Relaxed point defects in LiP3H2 (P6122)

Each is one defect in a periodic cell, named by the atoms that it adds and removes. Nearby atoms may have rearranged, and its site needn't be the most stable one. Unless it was free, the lattice is the bulk crystal's, which may come from another functional.

P in place of one H atom (H35Li18P55, charge -2), loosely relaxed in r2SCAN:
108
Lattice="8.5249 4.9218 0 0 9.8437 0 0 0 22.6049" pbc="T T T"
P 0.803 10.004 0.047
P 6.406 9.991 0.029
H 6.897 13.543 0.111
H 1.178 3.733 0.278
H 3.939 8.677 0.306
P 7.959 13.541 1.057
P 2.292 3.805 1.16
P 5.073 8.693 1.168
Li 4.987 6.249 1.79
Li 7.716 11.139 1.945
Li 2.085 1.352 2.11
P 7.081 5.016 2.621
P 1.472 5.33 2.581
P 4.301 10.057 2.765
H 6.47 4.004 3.409
P 3.257 6.093 3.541
H 1.045 4.396 3.569
H 3.737 9.025 3.565
P 0.33 0.582 3.782
H 3.475 3.326 3.764
P 6.129 10.528 3.835
H 6.067 7.715 3.9
H 0.162 7.625 4.114
P 3.817 4.318 4.729
P 6.65 8.636 4.819
P 0.716 8.63 4.954
Li 2.847 7.407 5.741
Li 0.354 2.183 5.755
Li 5.354 12.092 5.851
P 2.124 3.931 6.076
P 5.065 8.528 6.384
P 2.857 2.004 6.519
P 7.584 13.562 6.456
H 5.631 7.449 7.115
H 8.161 12.58 7.307
P 2.481 5.572 7.54
P 7.992 5.53 7.581
P 5.604 10.222 7.638
H 4.456 3.708 7.787
H 1.913 9.062 7.809
H 7.8 8.448 8.109
P 4.234 4.881 8.609
P 1.302 10.018 8.663
P 7.287 9.56 8.83
Li 3.549 11.235 8.869
Li 0.792 6.038 9.373
Li 6.341 5.97 9.422
P 0.508 8.513 10.149
P 3.358 3.611 10.231
P 6.188 8.398 10.378
H 1.644 8.465 11.006
H 4.474 3.584 11.117
P 2.035 4.93 11.34
P 7.711 4.859 11.343
P 4.895 9.9 11.303
H 7.2 8.298 11.374
H 1.696 1.211 11.547
H 4.532 6.223 11.572
H 7.453 11.079 11.638
P 0.566 1.228 12.407
P 3.401 6.215 12.434
P 6.289 11.08 12.456
Li 0.761 3.696 13.145
Li 3.606 8.689 13.133
Li 6.431 13.533 13.172
P 4.233 4.812 13.96
P 1.384 9.702 13.975
P 7.079 9.671 14.004
H 4.801 5.765 14.851
H 7.652 10.622 14.895
H 1.943 10.671 14.854
P 2.435 4.264 15.069
P 5.263 9.156 15.098
P 8.112 14.091 15.093
H 2.565 7.069 15.31
H 8.256 7.052 15.328
H 5.433 11.957 15.318
P 2.009 6.089 16.176
P 7.7 6.075 16.199
P 4.854 10.995 16.19
Li 2.818 2.546 16.931
Li 5.667 7.464 16.975
Li 8.501 12.387 16.966
P 0.808 1.15 17.722
P 3.636 6.075 17.703
P 6.48 10.991 17.726
H 0.276 2.137 18.596
H 3.101 7.051 18.588
H 5.933 11.975 18.594
P 3.188 4.258 18.813
P 0.362 9.183 18.851
P 6.043 9.185 18.859
H 0.848 5.784 19.071
H 6.557 5.818 19.096
H 3.69 10.697 19.06
P 1.428 4.838 19.961
P 7.12 4.854 19.977
P 4.252 9.752 19.963
Li 4.891 3.783 20.701
Li 2.043 8.741 20.781
Li 7.717 8.751 20.801
P 2.282 6.269 21.448
P 7.933 6.282 21.499
P 5.04 11.208 21.473
H 1.167 6.283 22.329
H 6.785 6.274 22.338
H 3.887 11.205 22.304
P 3.657 5.001 22.558

P in place of one H atom (H35Li18P55, charge +1, atomic moments summing to 0.5 μB), loosely relaxed in r2SCAN:
108
Lattice="8.5249 4.9218 0 0 9.8437 0 0 0 22.6049" pbc="T T T"
H 1.086 3.694 0.212
H 3.899 8.587 0.214
H 6.732 13.519 0.274
P 2.22 3.686 1.07
P 5.027 8.594 1.08
P 7.884 13.494 1.107
Li 2.046 1.237 1.801
Li 4.925 6.145 1.837
Li 7.7 11.037 1.851
P 1.428 5.083 2.619
P 4.2 9.97 2.632
P 7.104 5.027 2.683
H 0.868 4.116 3.501
H 3.638 8.991 3.496
H 6.57 4.064 3.584
P 0.411 0.663 3.722
P 3.245 5.58 3.724
P 6.01 10.478 3.737
H 3.14 2.753 3.861
H 5.75 7.676 4.013
H 0.141 7.754 4.226
P 3.662 3.714 4.769
P 6.38 8.647 4.837
P 0.905 8.733 4.917
Li 0.039 2.645 5.182
Li 5.717 12.21 5.611
Li 2.884 7.18 5.682
P 1.999 3.68 6.242
P 4.875 8.683 6.487
P 7.946 13.949 6.534
P 2.207 1.548 6.684
H 5.509 7.731 7.332
H 8.377 12.919 7.421
P 2.527 5.353 7.536
P 5.445 10.524 7.527
H 7.73 8.89 7.742
P 0.373 0.873 7.769
H 4.805 3.696 7.828
H 2.227 8.655 8.174
P 4.332 4.781 8.616
P 7.222 9.894 8.611
P 1.772 9.65 9.083
Li 0.875 5.979 9.418
Li 6.464 6.133 9.395
Li 3.823 11.041 9.437
P 6.378 8.542 10.177
P 3.539 3.568 10.318
P 0.48 8.377 10.372
H 7.523 8.507 11.02
H 4.678 3.665 11.162
P 2.162 4.901 11.337
P 7.653 4.885 11.284
P 5.023 9.808 11.304
H 1.6 1.304 11.447
H 1.464 8.256 11.391
H 4.638 6.216 11.614
H 7.494 11.131 11.579
P 0.501 1.288 12.353
P 6.354 11.113 12.429
P 3.493 6.216 12.456
Li 0.797 3.734 13.209
Li 6.419 3.712 13.239
Li 3.635 8.696 13.183
P 1.379 9.778 13.898
P 4.258 4.825 14.023
P 7.125 9.734 13.996
H 1.936 10.808 14.703
H 4.831 5.797 14.887
H 7.68 10.721 14.855
P 8.136 14.153 15.047
P 2.438 4.311 15.093
P 5.287 9.237 15.058
H 2.589 7.113 15.315
H 8.241 7.117 15.263
H 5.436 12.043 15.292
P 7.68 6.143 16.134
P 2.007 6.149 16.183
P 4.86 11.069 16.154
Li 5.639 7.515 16.943
Li 8.493 12.443 16.945
Li 2.818 2.586 16.963
P 0.759 1.235 17.687
P 3.616 6.132 17.731
P 6.463 11.061 17.709
H 0.175 2.214 18.538
H 3.061 7.118 18.593
H 5.891 12.038 18.568
P 3.165 4.313 18.834
P 6.012 9.237 18.809
P 0.324 9.259 18.801
H 0.81 5.837 19.098
H 6.503 5.872 19.084
H 3.67 10.781 19.063
P 7.062 4.869 19.921
P 4.22 9.786 19.916
P 1.382 4.858 19.956
Li 4.867 3.784 20.694
Li 2.006 8.72 20.683
Li 7.683 8.705 20.703
P 7.853 6.246 21.494
P 2.197 6.272 21.48
P 5.012 11.178 21.474
H 6.713 6.22 22.344
H 3.872 11.159 22.325
H 1.076 6.271 22.356
P 3.573 4.997 22.588
P 0.698 9.885 22.602
P 6.378 9.904 22.594

P in place of one H atom (H35Li18P55, charge -1, atomic moments summing to 0.5 μB), loosely relaxed in r2SCAN:
108
Lattice="8.5249 4.9218 0 0 9.8437 0 0 0 22.6049" pbc="T T T"
P 0.807 9.981 0.016
P 6.425 9.97 0.013
H 6.881 13.538 0.152
H 1.133 3.745 0.297
H 3.95 8.67 0.286
P 5.086 8.676 1.143
P 7.972 13.549 1.065
P 2.264 3.78 1.158
Li 4.975 6.232 1.803
Li 7.743 11.13 1.901
Li 2.078 1.311 1.999
P 7.114 5.044 2.621
P 1.472 5.271 2.624
P 4.305 10.052 2.722
H 6.517 4.039 3.429
H 1 4.333 3.585
P 3.279 5.948 3.625
H 3.755 9.047 3.562
H 3.382 3.148 3.746
P 0.364 0.627 3.776
P 6.132 10.542 3.8
H 6.044 7.739 3.948
H 0.207 7.673 4.071
P 3.828 4.124 4.68
P 0.779 8.661 4.919
P 6.606 8.686 4.852
Li 0.208 2.299 5.694
Li 2.865 7.356 5.739
Li 5.49 12.162 5.732
P 2.248 3.763 6.164
P 5 8.627 6.405
P 7.679 13.598 6.453
P 2.834 1.838 6.67
H 5.583 7.599 7.194
H 8.255 12.612 7.3
P 2.555 5.461 7.526
P 8.119 5.555 7.593
P 5.545 10.372 7.59
H 4.754 3.792 7.916
H 1.976 8.972 7.935
H 7.761 8.628 7.966
P 4.279 4.872 8.714
P 7.257 9.704 8.747
P 1.337 9.92 8.782
Li 3.569 11.106 9.123
Li 0.829 6.017 9.372
Li 6.416 6.026 9.43
P 0.451 8.453 10.215
P 3.385 3.555 10.286
P 6.23 8.448 10.283
H 1.564 8.38 11.101
H 4.484 3.565 11.191
H 7.286 8.395 11.235
P 2.03 4.89 11.341
P 4.879 9.842 11.273
P 7.651 4.839 11.352
H 1.628 1.206 11.51
H 4.508 6.199 11.567
H 7.385 11.099 11.574
P 0.518 1.221 12.398
P 3.382 6.196 12.436
P 6.239 11.084 12.418
Li 3.582 8.667 13.142
Li 0.741 3.68 13.18
Li 6.395 13.52 13.209
P 4.211 4.802 13.971
P 1.36 9.707 13.956
P 7.054 9.684 13.957
H 4.781 5.773 14.84
H 1.922 10.695 14.81
H 7.626 10.655 14.825
P 2.417 4.269 15.083
P 5.25 9.175 15.069
P 8.096 14.101 15.087
H 2.561 7.068 15.307
H 8.245 7.064 15.309
H 5.411 11.974 15.297
P 1.994 6.102 16.182
P 7.687 6.092 16.184
P 4.839 11.008 16.17
Li 2.815 2.555 16.95
Li 5.65 7.477 16.955
Li 8.49 12.4 16.958
P 0.791 1.166 17.71
P 3.625 6.092 17.708
P 6.47 11.004 17.701
H 0.255 2.154 18.581
H 3.083 7.073 18.584
H 5.921 11.992 18.564
P 3.181 4.277 18.825
P 0.35 9.196 18.833
P 6.032 9.197 18.833
H 0.845 5.814 19.089
H 6.548 5.835 19.097
H 3.689 10.73 19.07
P 1.414 4.849 19.965
P 7.111 4.861 19.966
P 4.254 9.769 19.953
Li 4.885 3.794 20.706
Li 2.045 8.732 20.735
Li 7.712 8.738 20.753
P 2.262 6.274 21.464
P 7.934 6.28 21.488
P 5.056 11.204 21.469
H 1.143 6.294 22.34
H 6.8 6.273 22.347
H 3.914 11.206 22.316
P 3.626 4.999 22.583

H in place of one Li atom (H37Li17P54, charge +2), loosely relaxed in r2SCAN:
108
Lattice="8.5249 4.9218 0 0 9.8437 0 0 0 22.6049" pbc="T T T"
P 3.588 4.95 -0.001
P 0.71 9.887 0.033
P 6.45 9.856 -0.001
H 1.094 3.656 0.211
H 6.735 13.497 0.215
H 3.969 8.556 0.266
P 2.211 3.661 1.091
P 5.104 8.572 1.122
P 7.877 13.45 1.057
Li 2.127 11.066 1.823
Li 4.863 6.136 1.888
Li 7.705 11.036 1.863
P 1.402 5.058 2.628
P 7.001 4.885 2.666
P 4.261 9.947 2.673
H 6.496 3.855 3.503
H 0.829 4.098 3.508
H 3.765 8.943 3.55
P 0.395 0.358 3.692
P 3.212 5.562 3.737
P 6.015 10.653 3.741
H 2.949 2.765 4.038
H 6.378 7.857 4.012
H 0.216 7.465 4.074
H 8.474 6.116 4.759
P 3.526 3.747 4.891
P 0.791 8.425 4.948
P 6.717 8.938 4.882
Li 3.017 7.268 5.634
Li 5.539 12.224 5.69
P 5.07 8.662 6.342
P 1.879 3.904 6.381
P 7.68 13.5 6.455
H 2.269 2.819 7.218
H 5.668 7.67 7.168
H 8.229 12.515 7.32
P 8.183 5.495 7.5
P 2.545 5.614 7.552
P 5.324 10.436 7.572
H 4.713 3.831 7.789
H 1.95 8.804 7.81
H 7.715 8.99 7.793
P 4.285 4.894 8.628
P 1.424 9.851 8.613
P 7.146 9.944 8.68
Li 6.491 6.071 9.418
Li 3.597 11.002 9.419
Li 0.846 6.122 9.462
P 6.319 8.538 10.191
P 3.47 3.608 10.282
P 0.65 8.563 10.279
H 4.626 3.649 11.104
H 7.431 8.527 11.078
H 1.804 8.639 11.104
P 7.794 4.929 11.342
P 4.947 9.838 11.289
P 2.123 4.909 11.367
H 7.418 11.163 11.512
H 1.757 1.311 11.576
H 4.627 6.174 11.584
P 0.627 1.309 12.441
P 6.295 11.155 12.385
P 3.502 6.202 12.454
Li 3.615 8.677 13.187
Li 6.496 13.585 13.228
Li 0.781 3.747 13.254
P 7.109 9.78 13.937
P 4.286 4.822 14.022
P 1.437 9.78 14.003
H 7.661 10.775 14.791
H 4.841 5.811 14.88
H 2.003 10.769 14.854
P 5.299 9.249 15.033
P 2.469 4.301 15.105
P 8.161 14.168 15.098
H 2.589 7.113 15.307
H 8.312 7.131 15.325
H 5.438 12.057 15.267
P 4.863 11.077 16.122
P 2.025 6.142 16.181
P 7.718 6.163 16.18
Li 5.665 7.534 16.922
Li 2.839 2.581 16.96
Li 0.002 7.52 16.962
P 3.634 6.16 17.724
P 6.445 11.095 17.701
P 0.778 1.249 17.755
H 0.199 2.223 18.615
H 3.067 7.131 18.595
H 5.853 12.066 18.553
P 3.201 4.332 18.828
P 6.02 9.271 18.809
P 0.344 9.269 18.861
H 0.856 5.869 19.094
H 6.532 5.897 19.116
H 3.701 10.837 19.115
P 1.41 4.877 19.949
P 4.247 9.818 19.941
P 7.07 4.89 19.963
Li 4.878 3.755 20.717
Li 7.726 8.688 20.7
Li 2.044 8.702 20.755
P 2.226 6.249 21.503
P 7.871 6.255 21.537
P 5.08 11.158 21.535
H 1.092 6.236 22.361
H 6.73 6.247 22.386
H 3.949 11.145 22.398

H in place of one Li atom (H37Li17P54, charge -2), loosely relaxed in r2SCAN:
108
Lattice="8.5249 4.9218 0 0 9.8437 0 0 0 22.6049" pbc="T T T"
P 3.578 4.967 0.033
H 6.903 13.382 0.076
H 4.04 8.526 0.212
H 1.136 3.61 0.252
P 7.967 13.452 1.02
P 5.133 8.609 1.125
P 2.238 3.647 1.152
Li 4.934 6.17 1.931
Li 7.66 11.065 1.917
Li 2.056 11.004 2.001
P 7.079 4.947 2.563
P 1.402 5.08 2.655
P 4.288 10.022 2.672
H 6.509 3.886 3.327
H 3.846 8.886 3.442
H 0.845 4.114 3.536
P 5.981 10.828 3.632
P 0.267 0.651 3.73
P 3.226 5.596 3.741
H 0.121 7.663 4.061
H 2.907 2.823 4.212
H 5.878 7.671 4.192
P 0.769 8.674 4.824
P 3.534 3.832 4.994
P 6.629 8.052 5.339
Li 2.943 7.49 5.495
Li 5.715 12.358 5.528
H 6.476 6.785 5.96
P 1.834 4.189 6.393
P 4.882 8.867 6.465
P 7.794 13.713 6.474
H 2.043 3.087 7.275
H 8.322 12.691 7.311
P 8.502 5.668 7.514
P 2.647 5.845 7.544
P 5.514 10.686 7.494
H 5.001 7.967 7.564
H 4.857 4.091 7.71
H 7.743 9.016 7.754
H 2.142 8.811 7.958
P 4.395 5.096 8.603
P 7.226 10.01 8.633
P 1.585 9.854 8.745
Li 6.677 6.125 9.25
Li 3.771 11.039 9.325
Li 0.913 6.127 9.372
P 3.565 3.655 10.114
P 6.402 8.566 10.143
P 0.675 8.501 10.277
H 4.687 3.644 10.989
H 7.517 8.564 11.027
H 1.735 8.469 11.224
P 2.177 4.861 11.28
P 7.798 4.894 11.3
P 4.999 9.793 11.278
H 1.755 1.269 11.555
H 4.641 6.186 11.563
H 7.462 11.139 11.556
P 0.624 1.264 12.416
P 3.498 6.175 12.407
P 6.32 11.104 12.402
Li 0.828 3.716 13.127
Li 3.664 8.639 13.123
Li 6.499 13.558 13.142
P 7.131 9.711 13.947
P 4.293 4.779 13.958
P 1.44 9.711 13.957
H 4.852 5.741 14.844
H 2 10.674 14.84
H 7.684 10.677 14.833
P 2.477 4.251 15.045
P 5.321 9.164 15.038
P 8.161 14.085 15.052
H 8.286 7.041 15.297
H 2.618 7.05 15.304
H 5.441 11.97 15.266
P 4.881 10.995 16.137
P 2.048 6.073 16.165
P 7.723 6.065 16.164
Li 2.84 2.528 16.943
Li 5.674 7.457 16.944
Li 8.521 12.365 16.94
P 0.82 1.12 17.701
P 3.657 6.052 17.716
P 6.483 10.984 17.689
H 5.933 11.976 18.547
H 0.274 2.1 18.574
H 3.102 7.035 18.58
P 3.21 4.233 18.822
P 0.371 9.146 18.81
P 6.028 9.173 18.807
H 6.545 5.739 19.04
H 0.856 5.751 19.052
H 3.697 10.719 19.075
P 1.418 4.787 19.935
P 7.111 4.785 19.93
P 4.266 9.756 19.954
Li 7.716 8.653 20.721
Li 4.883 3.755 20.792
Li 2.066 8.674 20.764
P 2.215 6.198 21.477
P 7.922 6.212 21.452
P 5.105 11.142 21.492
H 1.057 6.197 22.3
H 6.78 6.195 22.299
H 3.981 11.108 22.364
P 6.488 9.849 22.568
P 0.782 9.904 22.584

H in place of one Li atom (H37Li17P54, charge +1, atomic moments summing to 0.5 μB), loosely relaxed in r2SCAN:
108
Lattice="8.5249 4.9218 0 0 9.8437 0 0 0 22.6049" pbc="T T T"
P 3.586 4.969 0.008
P 0.714 9.902 0.038
H 1.099 3.664 0.221
H 6.748 13.498 0.212
H 3.97 8.55 0.262
P 2.217 3.674 1.099
P 5.103 8.576 1.12
P 7.887 13.458 1.058
Li 2.122 1.237 1.834
Li 4.852 6.142 1.89
Li 7.705 11.03 1.859
P 1.407 5.06 2.643
P 7.003 4.884 2.668
P 4.248 9.951 2.661
H 6.496 3.847 3.499
H 0.827 4.1 3.518
H 3.757 8.95 3.543
P 0.384 0.362 3.71
P 6.008 10.645 3.73
P 3.218 5.555 3.756
H 6.379 7.858 3.996
H 2.947 2.764 4.065
H 0.213 7.467 4.073
H 8.463 6.108 4.787
P 3.526 3.742 4.923
P 6.723 8.935 4.871
P 0.789 8.422 4.953
Li 3.014 7.266 5.649
Li 5.551 12.222 5.684
P 5.066 8.664 6.324
P 1.87 3.915 6.398
P 7.679 13.502 6.466
H 2.256 2.835 7.243
H 5.668 7.677 7.151
H 8.236 12.516 7.326
P 8.194 5.504 7.496
P 5.331 10.439 7.549
P 2.556 5.623 7.567
H 4.741 3.865 7.791
H 1.961 8.812 7.814
H 7.717 8.99 7.786
P 4.308 4.916 8.642
P 1.434 9.856 8.62
P 7.144 9.946 8.668
Li 6.498 6.082 9.414
Li 3.616 11 9.419
Li 0.848 6.117 9.462
P 6.319 8.546 10.188
P 3.466 3.607 10.259
P 0.638 8.554 10.264
H 4.612 3.629 11.098
H 7.436 8.532 11.069
H 1.786 8.619 11.098
P 7.79 4.927 11.335
P 4.945 9.832 11.291
P 2.119 4.906 11.351
H 7.413 11.162 11.519
H 1.749 1.312 11.567
H 4.617 6.18 11.575
P 0.622 1.311 12.434
P 3.49 6.205 12.441
P 6.289 11.148 12.39
Li 0.786 3.753 13.236
Li 3.629 8.675 13.189
Li 6.488 13.587 13.222
P 7.108 9.778 13.948
P 4.276 4.825 14.009
P 1.431 9.774 13.989
H 2 10.76 14.842
H 7.659 10.775 14.799
H 4.835 5.811 14.867
P 2.461 4.311 15.095
P 5.304 9.246 15.051
P 8.156 14.169 15.094
H 2.593 7.117 15.314
H 8.305 7.129 15.33
H 5.427 12.05 15.285
P 4.859 11.073 16.147
P 2.025 6.146 16.183
P 7.716 6.159 16.187
Li 5.663 7.53 16.937
Li 2.827 2.588 16.962
Li 8.515 12.446 16.971
P 0.788 1.23 17.75
P 3.639 6.143 17.727
P 6.46 11.083 17.705
H 0.216 2.208 18.61
H 3.077 7.119 18.596
H 5.873 12.056 18.561
P 3.196 4.319 18.828
P 6.023 9.26 18.814
P 0.344 9.252 18.854
H 0.856 5.859 19.098
H 6.528 5.874 19.124
H 3.695 10.812 19.117
P 1.414 4.865 19.948
P 7.08 4.871 19.966
P 4.247 9.8 19.95
Li 4.869 3.772 20.714
Li 2.042 8.713 20.731
Li 7.723 8.702 20.691
P 2.224 6.255 21.5
P 7.877 6.261 21.524
P 5.075 11.167 21.513
H 1.091 6.243 22.359
H 6.74 6.256 22.378
H 3.951 11.156 22.384
P 6.443 9.864 22.6

H in place of one Li atom (H37Li17P54, charge -1, atomic moments summing to 0.5 μB), loosely relaxed in r2SCAN:
108
Lattice="8.5249 4.9218 0 0 9.8437 0 0 0 22.6049" pbc="T T T"
P 3.62 4.941 0.018
H 6.951 13.379 0.042
H 1.169 3.599 0.246
H 3.996 8.557 0.257
P 8.01 13.442 0.993
P 2.272 3.64 1.145
P 5.118 8.578 1.129
Li 4.929 6.108 1.909
Li 7.743 11.072 1.867
Li 2.032 1.178 1.978
P 7.107 4.933 2.531
P 1.424 5.071 2.639
P 4.305 10.001 2.661
H 6.528 3.899 3.315
H 0.851 4.107 3.513
H 3.819 8.993 3.545
P 5.965 10.887 3.627
P 0.276 0.642 3.728
P 3.224 5.594 3.755
H 0.162 7.656 4.029
H 5.912 7.694 4.129
H 2.91 2.821 4.179
P 0.761 8.67 4.828
P 3.508 3.819 4.999
P 6.617 8.435 5.111
Li 2.873 7.418 5.585
Li 5.63 12.347 5.676
H 7.176 7.322 5.767
P 1.788 4.125 6.386
P 7.738 13.653 6.443
P 4.891 8.785 6.461
H 2.025 3.016 7.251
H 8.274 12.636 7.282
H 5.219 7.814 7.443
P 8.333 5.617 7.506
P 5.367 10.616 7.546
P 2.552 5.784 7.568
H 4.773 4.059 7.736
H 7.701 9.065 7.778
H 2.048 8.855 7.909
P 4.31 5.062 8.629
P 1.473 9.878 8.711
P 7.131 10.021 8.663
Li 6.581 6.093 9.311
Li 0.837 6.125 9.422
Li 3.649 11.019 9.4
P 3.479 3.642 10.15
P 6.327 8.56 10.155
P 0.619 8.511 10.259
H 4.613 3.633 11.009
H 7.458 8.545 11.017
H 1.71 8.504 11.171
P 2.107 4.872 11.313
P 7.759 4.896 11.315
P 4.951 9.794 11.313
H 1.712 1.276 11.536
H 4.585 6.194 11.545
H 7.419 11.128 11.553
P 0.595 1.268 12.414
P 3.46 6.178 12.412
P 6.293 11.099 12.42
Li 0.808 3.705 13.172
Li 3.648 8.627 13.169
Li 6.486 13.552 13.172
P 1.435 9.719 13.944
P 4.281 4.789 13.952
P 7.123 9.709 13.954
H 4.849 5.758 14.823
H 1.996 10.693 14.814
H 7.688 10.679 14.827
P 2.483 4.25 15.064
P 5.325 9.167 15.063
P 8.169 14.091 15.059
H 8.309 7.047 15.31
H 2.645 7.053 15.324
H 5.476 11.971 15.302
P 2.071 6.075 16.181
P 7.743 6.07 16.174
P 4.905 10.998 16.166
Li 2.866 2.523 16.938
Li 0.02 7.443 16.933
Li 5.702 7.448 16.947
P 0.85 1.119 17.698
P 3.686 6.042 17.721
P 6.522 10.976 17.705
H 0.317 2.099 18.579
H 3.146 7.023 18.597
H 5.981 11.96 18.576
P 3.243 4.219 18.825
P 0.395 9.144 18.803
P 6.074 9.159 18.816
H 0.89 5.743 19.068
H 6.583 5.76 19.062
H 3.732 10.692 19.081
P 1.457 4.778 19.944
P 7.147 4.789 19.935
P 4.299 9.72 19.951
Li 7.757 8.648 20.724
Li 2.087 8.654 20.719
Li 4.925 3.74 20.757
P 2.261 6.191 21.475
P 7.967 6.207 21.458
P 5.116 11.117 21.49
H 1.115 6.196 22.315
H 6.838 6.18 22.322
H 3.98 11.111 22.344
P 6.483 9.832 22.593
P 0.835 9.891 22.575

H in place of one P atom (H37Li18P53, charge +2), loosely relaxed in r2SCAN:
108
Lattice="8.5249 4.9218 0 0 9.8437 0 0 0 22.6049" pbc="T T T"
H 1.059 3.57 0.197
H 3.842 8.62 0.21
H 7.763 14.039 0.549
H 5.842 3.485 1.025
P 2.194 3.613 1.052
P 4.983 8.529 1.056
P 7.15 13.259 1.588
Li 4.832 6.1 1.833
Li 7.644 10.826 1.981
Li 2.211 1.326 2.121
P 1.387 4.942 2.653
P 4.253 9.848 2.711
P 6.944 5.143 2.952
H 0.865 3.925 3.498
H 3.669 8.815 3.492
P 0.427 0.561 3.714
P 3.21 5.471 3.721
P 6.038 10.325 3.841
H 3.126 2.654 3.981
H 6.373 4.425 4.036
H 0.212 7.611 3.983
H 5.86 7.522 4.11
P 3.68 3.656 4.829
P 0.826 8.574 4.832
P 6.454 8.501 4.956
Li 0.051 2.295 5.63
Li 2.871 7.215 5.601
Li 5.721 12.123 5.661
P 2.091 3.657 6.392
P 7.774 13.506 6.415
P 4.859 8.589 6.502
H 2.671 2.684 7.251
H 8.374 12.532 7.257
H 5.383 7.615 7.396
P 2.532 5.49 7.482
P 8.199 5.496 7.503
P 5.357 10.432 7.554
H 4.87 3.937 7.756
H 2.047 8.922 7.758
H 7.697 8.877 7.791
P 4.325 4.959 8.579
P 1.481 9.909 8.61
P 7.163 9.882 8.642
Li 0.853 6.071 9.391
Li 6.52 6.075 9.405
Li 3.676 11.012 9.422
P 3.549 3.628 10.207
P 0.697 8.534 10.178
P 6.363 8.523 10.217
H 4.7 3.676 11.038
H 1.835 8.559 11.029
H 7.497 8.541 11.073
P 2.176 4.908 11.292
P 7.848 4.903 11.273
P 5 9.828 11.308
H 1.801 1.311 11.501
H 4.656 6.225 11.518
H 7.483 11.141 11.508
P 0.67 1.304 12.361
P 3.524 6.226 12.378
P 6.364 11.143 12.384
Li 0.847 3.751 13.165
Li 3.671 8.675 13.188
Li 6.523 13.599 13.151
P 1.483 9.789 13.927
P 7.178 9.775 13.941
P 4.327 4.867 13.954
H 4.887 5.862 14.801
H 2.036 10.78 14.783
H 7.735 10.766 14.796
P 2.512 4.354 15.045
P 5.364 9.267 15.042
P 8.2 14.188 15.029
H 8.326 7.156 15.226
H 5.495 12.078 15.231
H 2.698 7.157 15.327
P 7.74 6.184 16.082
P 4.93 11.112 16.107
P 2.087 6.175 16.152
Li 2.914 2.632 16.888
Li 0.055 7.587 16.922
Li 5.705 7.557 16.908
P 0.797 1.322 17.664
P 3.671 6.151 17.732
P 6.524 11.147 17.668
H 0.215 2.331 18.48
H 5.942 12.12 18.528
H 3.093 7.122 18.599
P 3.265 4.323 18.833
P 6.077 9.32 18.765
P 0.353 9.399 18.859
H 0.845 5.745 19.012
H 6.545 6.104 19.089
H 3.747 10.896 19.071
P 1.413 4.788 19.897
P 4.299 9.873 19.889
P 7.14 5.14 19.953
Li 2.228 8.531 20.416
Li 7.67 8.567 20.625
Li 4.969 3.837 20.747
P 2.127 6.199 21.465
P 5.147 11.165 21.489
P 7.903 6.203 21.665
H 0.985 6.176 22.309
H 6.635 6.314 22.313
H 4.008 11.22 22.342
P 3.527 4.939 22.563
P 6.408 9.754 22.577

H in place of one P atom (H37Li18P53, charge -2), loosely relaxed in r2SCAN:
108
Lattice="8.5249 4.9218 0 0 9.8437 0 0 0 22.6049" pbc="T T T"
P 3.648 5.002 0.035
H 1.199 3.604 0.129
P 0.762 10.001 0.061
H 6.86 13.522 0.117
H 4.083 8.47 0.264
P 7.936 13.505 1.049
P 2.268 3.66 1.065
P 5.218 8.506 1.121
Li 7.772 11.098 1.877
Li 2.225 1.341 2.23
Li 4.784 6.036 2.169
P 1.393 5.032 2.59
P 7.085 4.903 2.691
P 4.396 9.854 2.697
H 0.648 4.009 3.25
H 3.706 2.586 3.493
H 6.562 3.839 3.477
H 3.894 8.835 3.55
P 0.419 0.403 3.747
P 6.171 10.503 3.759
H 6.451 7.712 3.949
P 3.054 5.27 3.981
H 0.19 7.474 4.201
P 3.274 3.206 4.707
P 6.837 8.735 4.865
P 0.772 8.505 4.993
Li 0.78 2.329 5.442
Li 5.486 12.235 5.659
Li 2.854 7.039 5.99
P 5.122 8.527 6.308
P 7.635 13.688 6.465
H 5.767 7.582 7.139
H 1.73 3.814 7.247
P 8.288 5.706 7.438
H 8.099 12.733 7.415
P 5.442 10.369 7.452
H 4.141 4.347 7.563
H 1.716 3.303 7.8
H 1.957 8.917 7.768
H 7.781 8.892 7.856
P 3.02 6.869 8.479
P 1.449 9.942 8.615
P 4.316 5.196 8.691
P 7.172 9.891 8.659
Li 6.563 6.029 9.303
Li 3.705 10.957 9.282
Li 0.875 6.131 9.41
P 3.466 3.626 10.127
P 6.329 8.472 10.174
P 0.598 8.555 10.159
H 1.717 8.546 11.028
H 4.533 3.64 11.064
H 7.435 8.527 11.071
P 4.912 9.75 11.247
P 1.985 4.716 11.292
P 7.767 4.921 11.299
H 4.406 6.166 11.411
H 7.385 11.104 11.53
H 1.751 1.252 11.608
P 3.284 6.166 12.28
P 0.597 1.254 12.435
P 6.229 11.083 12.36
Li 6.398 3.735 13.08
Li 3.556 8.601 13.064
Li 0.734 3.679 13.186
P 4.186 4.855 13.858
P 7.044 9.717 13.927
P 1.372 9.671 13.967
H 4.758 5.852 14.697
H 7.597 10.689 14.806
H 1.952 10.603 14.873
P 2.428 4.318 15.044
P 5.233 9.188 15.031
P 8.069 14.096 15.055
H 8.264 7.049 15.305
H 2.582 7.118 15.337
H 5.397 11.992 15.276
P 4.825 11.019 16.139
P 2.02 6.123 16.183
P 7.685 6.081 16.171
Li 2.796 2.585 16.909
Li 5.65 7.485 16.913
Li 8.482 12.399 16.932
P 0.792 1.148 17.703
P 3.644 6.093 17.718
P 6.447 11.012 17.679
H 0.242 2.128 18.573
H 3.113 7.073 18.601
H 5.897 11.991 18.551
P 3.194 4.27 18.825
P 0.365 9.176 18.829
P 6.029 9.196 18.804
H 0.876 5.845 19.119
H 6.533 5.767 19.074
H 3.691 10.723 19.101
P 7.11 4.811 19.955
P 1.441 4.861 19.977
P 4.26 9.739 19.956
Li 7.742 8.698 20.706
Li 4.887 3.763 20.758
Li 2.029 8.737 20.797
P 2.27 6.258 21.517
P 7.904 6.253 21.477
P 5.083 11.127 21.506
H 6.743 6.257 22.299
H 1.135 6.242 22.374
H 3.953 11.105 22.367
P 6.494 9.882 22.595
